Relaxed crystal structures

EuPtN (P42/mmc), relaxed in r2SCAN:
{"group": "P4_2/mmc", "cell": {"a": 3.836, "c": 7.248}, "sites": [["Eu", "2e", 0, 0, 0.25], ["Pt", "2b", 0.5, 0.5, 0], ["N", "2c", 0, 0.5, 0]]}

Eu4IrPt3 (Pmm2), relaxed in r2SCAN:
{"group": "Pmm2", "cell": {"a": 4.053, "b": 4.332, "c": 10.894}, "sites": [["Eu", "1a", 0, 0, 0.137], ["Eu", "1b", 0, 0.5, 0.8477], ["Eu", "1c", 0.5, 0, 0.6272], ["Eu", "1d", 0.5, 0.5, 0.3485], ["Ir", "1a", 0, 0, 0.4139], ["Pt", "1b", 0, 0.5, 0.5659], ["Pt", "1c", 0.5, 0, 0.9084], ["Pt", "1d", 0.5, 0.5, 0.0699]]}

Eu4RhPt3 (Pmm2), relaxed in r2SCAN:
{"group": "Pmm2", "cell": {"a": 4.043, "b": 4.324, "c": 10.926}, "sites": [["Eu", "1a", 0, 0, 0.137], ["Eu", "1b", 0, 0.5, 0.8498], ["Eu", "1c", 0.5, 0, 0.6308], ["Eu", "1d", 0.5, 0.5, 0.3518], ["Rh", "1a", 0, 0, 0.4134], ["Pt", "1b", 0, 0.5, 0.5685], ["Pt", "1c", 0.5, 0, 0.91], ["Pt", "1d", 0.5, 0.5, 0.0724]]}

Eu4PdPt3 (Pmm2), relaxed in r2SCAN:
{"group": "Pmm2", "cell": {"a": 4.021, "b": 4.408, "c": 10.995}, "sites": [["Eu", "1a", 0, 0, 0.137], ["Eu", "1b", 0, 0.5, 0.86], ["Eu", "1c", 0.5, 0, 0.6425], ["Eu", "1d", 0.5, 0.5, 0.3607], ["Pd", "1a", 0, 0, 0.4207], ["Pt", "1b", 0, 0.5, 0.5809], ["Pt", "1c", 0.5, 0, 0.9181], ["Pt", "1d", 0.5, 0.5, 0.0828]]}

La2Pt2H (Amm2), no spin, relaxed in r2SCAN:
{"group": "Amm2", "cell": {"a": 4.434, "b": 4.024, "c": 11.532}, "sites": [["La", "2a", 0, 0, 0.14], ["La", "2b", 0.5, 0, 0.8562], ["Pt", "2a", 0, 0, 0.4191], ["Pt", "2b", 0.5, 0, 0.5795], ["H", "2a", 0, 0, 0.7639]]}

LaPt (Cmcm), no spin, relaxed in r2SCAN:
{"group": "Cmcm", "cell": {"a": 3.987, "b": 11.176, "c": 4.541}, "sites": [["La", "4c", 0, 0.1352, 0.25], ["Pt", "4c", 0, 0.4081, 0.25]]}

Eu4NiPt3 (Pmm2), relaxed in r2SCAN:
{"group": "Pmm2", "cell": {"a": 4.085, "b": 4.3, "c": 10.915}, "sites": [["Eu", "1a", 0, 0, 0.137], ["Eu", "1b", 0, 0.5, 0.8519], ["Eu", "1c", 0.5, 0, 0.6353], ["Eu", "1d", 0.5, 0.5, 0.3543], ["Ni", "1a", 0, 0, 0.4336], ["Pt", "1b", 0, 0.5, 0.5598], ["Pt", "1c", 0.5, 0, 0.9121], ["Pt", "1d", 0.5, 0.5, 0.0776]]}

Eu4PdPt3 (Pm), relaxed in r2SCAN:
{"group": "Pm", "cell": {"a": 7.597, "b": 4.398, "c": 5.832, "beta": 90.18}, "sites": [["Eu", "1a", 0.18, 0, 0.135], ["Eu", "1a", 0.6786, 0, 0.3607], ["Eu", "1b", 0.812, 0.5, 0.8649], ["Eu", "1b", 0.3208, 0.5, 0.6298], ["Pd", "1a", 0.0375, 0, 0.6403], ["Pt", "1a", 0.5378, 0, 0.8494], ["Pt", "1b", 0.9579, 0.5, 0.357], ["Pt", "1b", 0.456, 0.5, 0.1413]]}

CaEu3Pt4 (Pmm2), relaxed in PBE:
{"group": "Pmm2", "cell": {"a": 4.008, "b": 4.419, "c": 10.945}, "sites": [["Ca", "1a", 0, 0, 0.138], ["Eu", "1b", 0, 0.5, 0.8608], ["Eu", "1c", 0.5, 0, 0.639], ["Eu", "1d", 0.5, 0.5, 0.3541], ["Pt", "1a", 0, 0, 0.4162], ["Pt", "1b", 0, 0.5, 0.5797], ["Pt", "1c", 0.5, 0, 0.9185], ["Pt", "1d", 0.5, 0.5, 0.0788]]}

EuPtSi (P-6m2), relaxed in PBE:
{"group": "P-6m2", "cell": {"a": 4.184, "c": 4.323}, "sites": [["Eu", "1a", 0, 0, 0], ["Pt", "1d", "1/3", "2/3", 0.5], ["Si", "1f", "2/3", "1/3", 0.5]]}

Eu2Pt2SiP (P-6m2), relaxed in PBE:
{"group": "P-6m2", "cell": {"a": 4.138, "c": 8.681}, "sites": [["Eu", "2g", 0, 0, 0.2433], ["Pt", "1c", "1/3", "2/3", 0], ["P", "1e", "2/3", "1/3", 0], ["Si", "1d", "1/3", "2/3", 0.5], ["Pt", "1f", "2/3", "1/3", 0.5]]}

Eu3Pt3SiP2 (P-6m2), relaxed in r2SCAN:
{"group": "P-6m2", "cell": {"a": 4.11, "c": 12.998}, "sites": [["Eu", "2g", 0, 0, 0.1733], ["Eu", "1b", 0, 0, 0.5], ["Si", "1c", "1/3", "2/3", 0], ["Pt", "1e", "2/3", "1/3", 0], ["Pt", "2h", "1/3", "2/3", 0.3355], ["P", "2i", "2/3", "1/3", 0.3359]]}
